Relaxed structures: F-43m ZnS(110) on Pnma LaFeO3(100)

2 cells of ZnS(110) on 1 of LaFeO3(100), with [001] along [001]; the film is strained by +3.0% and +3.0% in the plane and −1.9% along its normal. The learned potential PET-MAD placed the film on the substrate, for up to three pairs of terminations. DFT then relaxed up to 6 Å on each side of the interface, with the rest of the substrate held and the rest of the film rigid, and the same atoms of each slab alone.

The interface (14 Fe, 14 La, 42 O, 20 S and 20 Zn atoms), relaxed in r2SCAN+rVV10:
110
Lattice="5.5332 0 0 0 7.8196 0 0 0 50.4" pbc="T T F"
O 3.807 0.089 6.691
O 3.803 3.819 6.69
La 2.934 5.866 7.521
O 0.402 1.957 7.561
Fe 5.383 0.086 7.735
La 2.817 1.957 7.743
Fe 5.381 3.827 7.734
O 5.338 5.861 7.727
O 1.54 4.141 8.761
O 1.538 7.588 8.757
O 4.352 0.262 9.329
O 4.351 3.643 9.327
La 0.08 5.864 10.211
Fe 2.748 0.021 10.391
O 2.384 1.955 10.353
Fe 2.749 3.89 10.391
O 3.104 5.865 10.379
La 5.513 1.955 10.595
O 1.223 4.206 11.614
O 1.223 7.522 11.614
O 3.972 0.311 11.955
O 3.972 3.599 11.955
La 2.731 5.865 12.993
O 0.413 1.955 13.081
Fe 0 0 13.158
Fe 0 3.91 13.158
O 5.12 5.865 13.236
La 2.802 1.955 13.324
O 1.561 4.221 14.362
O 1.561 7.508 14.362
O 4.328 0.311 14.727
O 4.328 3.599 14.727
La 0.035 5.865 15.764
Fe 2.767 0 15.93
O 2.353 1.955 15.852
Fe 2.767 3.91 15.93
O 3.18 5.865 16.008
La 5.498 1.955 16.096
O 1.206 4.221 17.134
O 1.206 7.508 17.134
O 3.972 0.311 17.498
O 3.972 3.599 17.498
La 2.731 5.865 18.536
O 0.413 1.955 18.624
Fe 0 0 18.702
Fe 0 3.91 18.702
O 5.12 5.865 18.78
La 2.802 1.955 18.868
O 1.561 4.221 19.906
O 1.561 7.508 19.906
O 4.326 0.264 20.303
O 4.326 3.646 20.303
O 2.422 1.955 21.349
La 0.009 5.864 21.274
Fe 2.768 3.916 21.519
Fe 2.768 7.813 21.519
La 0.015 1.954 21.55
O 3.114 5.864 21.601
O 1.104 4.12 22.535
O 1.104 7.609 22.535
O 3.737 0.26 23.28
O 3.737 3.649 23.281
O 0.24 1.954 23.93
O 5.129 5.864 23.9
Fe 5.516 3.961 24.056
Fe 5.516 7.768 24.056
La 2.683 5.864 24.21
La 2.547 1.954 24.561
O 1.413 4.048 25.342
O 1.413 7.681 25.342
S 4.485 1.954 26.866
S 4.368 5.864 26.854
Zn 0.263 3.986 26.981
Zn 0.263 7.742 26.981
Zn 3.066 1.953 28.725
Zn 3.041 5.863 28.748
S 1.71 0.002 28.776
S 1.71 3.905 28.777
Zn 0.259 0.001 30.622
S 4.456 1.953 30.613
Zn 0.26 3.904 30.622
S 4.463 5.862 30.617
Zn 3.034 1.952 32.476
S 1.691 3.907 32.476
Zn 3.034 5.862 32.476
S 1.691 7.817 32.476
S 4.458 1.952 34.337
Zn 0.267 3.907 34.338
S 4.458 5.862 34.337
Zn 0.267 7.817 34.338
Zn 3.034 1.952 36.2
S 1.691 3.907 36.199
Zn 3.034 5.862 36.2
S 1.691 7.817 36.199
S 4.458 1.952 38.061
Zn 0.267 3.907 38.062
S 4.458 5.862 38.061
Zn 0.267 7.817 38.062
S 1.675 0.004 39.936
Zn 3.024 1.959 39.897
S 1.675 3.914 39.936
Zn 3.024 5.869 39.897
S 4.456 1.964 41.779
S 4.456 5.874 41.779
Zn 0.261 0.009 41.853
Zn 0.261 3.919 41.853
Zn 2.648 1.969 43.19
Zn 2.648 5.878 43.19
S 1.627 0.013 43.722
S 1.627 3.923 43.722

The strained slab of F-43m ZnS(110) alone (20 S and 20 Zn atoms), relaxed in r2SCAN+rVV10:
40
Lattice="5.5332 0 0 0 7.8196 0 0 0 30.24" pbc="T T F"
S 4.382 1.955 6.665
S 4.382 5.866 6.666
Zn 5.406 0.002 7.196
Zn 5.406 3.912 7.196
Zn 3.02 1.954 8.536
Zn 3.021 5.863 8.536
S 1.68 3.909 8.609
S 1.68 7.818 8.611
S 4.433 1.952 10.455
Zn 0.25 3.907 10.49
S 4.434 5.862 10.455
Zn 0.251 7.817 10.491
Zn 3.029 1.949 12.329
S 1.686 3.904 12.328
Zn 3.029 5.859 12.329
S 1.686 7.814 12.328
S 4.453 1.949 14.19
Zn 0.262 3.904 14.191
S 4.453 5.859 14.19
Zn 0.262 7.814 14.191
Zn 3.029 1.949 16.052
S 1.686 3.904 16.052
Zn 3.029 5.859 16.052
S 1.686 7.814 16.052
S 4.453 1.949 17.914
Zn 0.262 3.904 17.914
S 4.453 5.859 17.914
Zn 0.262 7.814 17.914
Zn 3.019 1.956 19.749
Zn 3.019 5.866 19.749
S 1.67 0.001 19.789
S 1.67 3.911 19.789
S 4.451 1.961 21.632
S 4.451 5.871 21.632
Zn 0.256 0.006 21.706
Zn 0.256 3.916 21.706
Zn 2.643 1.966 23.042
Zn 2.643 5.875 23.042
S 1.621 0.01 23.575
S 1.621 3.92 23.575

The interface (14 Fe, 14 La, 42 O, 20 S and 20 Zn atoms), relaxed in r2SCAN+rVV10:
110
Lattice="5.5332 0 0 0 7.8196 0 0 0 51.2" pbc="T T F"
O 3.826 0.021 6.925
O 2.05 3.878 6.868
Fe 0.411 3.865 7.816
O 5.289 5.624 7.815
Fe 5.365 0.057 7.936
O 0.181 1.993 7.86
La 2.92 5.769 7.894
La 2.816 1.887 7.978
O 1.488 7.561 8.812
O 4.061 3.632 9.327
O 1.283 4.092 9.457
O 4.355 0.176 9.571
La 0.024 5.834 10.509
O 2.352 1.876 10.584
O 3.069 5.876 10.64
Fe 2.776 0.005 10.707
La 5.479 2.037 10.728
Fe 2.728 3.854 10.681
O 1.2 7.496 11.833
O 1.254 4.212 11.976
O 3.972 0.311 12.206
O 3.972 3.599 12.206
La 2.731 5.865 13.244
O 0.413 1.955 13.332
Fe 0 0 13.41
Fe 0 3.91 13.41
O 5.12 5.865 13.487
La 2.802 1.955 13.575
O 1.561 4.221 14.613
O 1.561 7.508 14.613
O 4.328 0.311 14.978
O 4.328 3.599 14.978
La 0.035 5.865 16.016
O 2.353 1.955 16.104
Fe 2.767 0 16.181
Fe 2.767 3.91 16.181
La 5.498 1.955 16.347
O 3.18 5.865 16.259
O 1.206 4.221 17.385
O 1.206 7.508 17.385
O 3.972 0.311 17.75
O 3.972 3.599 17.75
La 2.731 5.865 18.788
O 0.413 1.955 18.875
Fe 0 0 18.953
Fe 0 3.91 18.953
O 5.12 5.865 19.031
La 2.802 1.955 19.119
O 1.561 4.221 20.157
O 1.561 7.508 20.157
O 4.291 3.595 20.428
O 4.33 0.299 20.528
La 0.038 5.83 21.601
O 2.412 1.988 21.686
Fe 2.803 3.948 21.71
Fe 2.794 7.817 21.723
La 5.519 1.937 21.823
O 3.168 5.889 21.785
O 1.13 7.621 22.719
O 4.246 3.707 22.992
O 1.508 4.168 23.271
O 3.969 0.286 23.378
O 0.283 2.011 24.394
Fe 5.402 3.949 24.448
La 2.858 5.927 24.443
O 5.305 5.936 24.42
Fe 0.223 7.818 24.385
La 2.734 2.025 24.523
O 1.863 7.792 25.276
O 3.916 3.869 25.641
S 2.279 5.784 27.526
S 2.305 1.958 27.567
Zn 3.626 3.885 27.58
Zn 3.242 7.771 27.978
Zn 0.872 1.941 29.374
S 5.098 3.876 29.363
Zn 0.882 5.803 29.366
S 5.091 7.779 29.361
S 2.322 1.913 31.238
Zn 3.659 3.873 31.225
S 2.323 5.832 31.234
Zn 3.669 7.782 31.253
Zn 0.902 1.917 33.094
S 5.093 3.872 33.093
Zn 0.902 5.827 33.094
S 5.093 7.782 33.093
S 2.326 1.917 34.955
Zn 3.669 3.872 34.956
S 2.326 5.827 34.955
Zn 3.669 7.782 34.956
Zn 0.902 1.917 36.818
S 5.093 3.872 36.817
Zn 0.902 5.827 36.818
S 5.093 7.782 36.817
S 2.326 1.917 38.679
Zn 3.669 3.872 38.68
S 2.326 5.827 38.679
Zn 3.669 7.782 38.68
Zn 0.893 1.924 40.515
Zn 0.893 5.834 40.515
S 5.077 3.879 40.554
S 5.077 7.789 40.554
S 2.324 1.929 42.397
S 2.324 5.839 42.397
Zn 3.663 3.884 42.471
Zn 3.663 7.794 42.471
Zn 0.516 1.934 43.808
Zn 0.516 5.844 43.808
S 5.028 3.888 44.34
S 5.028 7.798 44.34
